Relaxed surfaces of ScBiS3 (Pnma)

Miller indices refer to the conventional cell with roughly a = 8.8 Å, b = 3.8 Å, c = 13.7 Å. A slab's termination, or an adsorbate's site, needn't be the most stable one. Unless it was free, the lattice is the bulk crystal's, which may come from another functional.

A (001) slab (8 Bi, 24 S and 8 Sc atoms), relaxed in r2SCAN+rVV10 with the first 22 atoms held:
40
Lattice="3.8284 0 0 0 9.3141 0 0 0 39.9333" pbc="T T F"
S 2.871 1.909 12.969
S 2.871 6.567 13.955
Bi 0.957 4.896 14.635
S 0.957 9.215 15.246
Sc 2.871 7.827 16.228
S 2.871 3.13 16.409
S 0.957 6.184 17.019
Sc 0.957 1.487 17.201
S 2.871 0.099 18.183
Bi 2.871 4.418 18.794
S 0.957 2.748 19.474
S 0.957 7.405 20.46
Bi 2.871 9.075 21.14
S 2.871 4.756 21.751
Sc 0.957 6.144 22.733
S 0.957 1.527 22.914
S 2.871 7.787 23.524
Sc 2.871 3.17 23.705
S 0.957 4.558 24.688
Bi 0.957 0.239 25.299
S 2.871 1.909 25.978
S 2.871 6.567 26.965
S 0.957 7.525 7.376
Bi 2.871 9.051 8.351
S 2.871 4.628 8.649
Sc 0.957 6.013 9.511
S 0.957 1.52 9.946
S 2.871 7.684 10.51
Sc 2.871 3.224 10.688
S 0.957 4.604 11.65
Bi 0.957 0.238 12.323
Bi 0.957 4.895 27.611
S 0.957 9.261 28.283
Sc 2.871 7.881 29.245
S 2.871 3.027 29.424
S 0.957 6.177 29.987
Sc 0.957 1.356 30.422
S 2.871 9.285 31.284
Bi 2.871 4.394 31.582
S 0.957 2.868 32.557
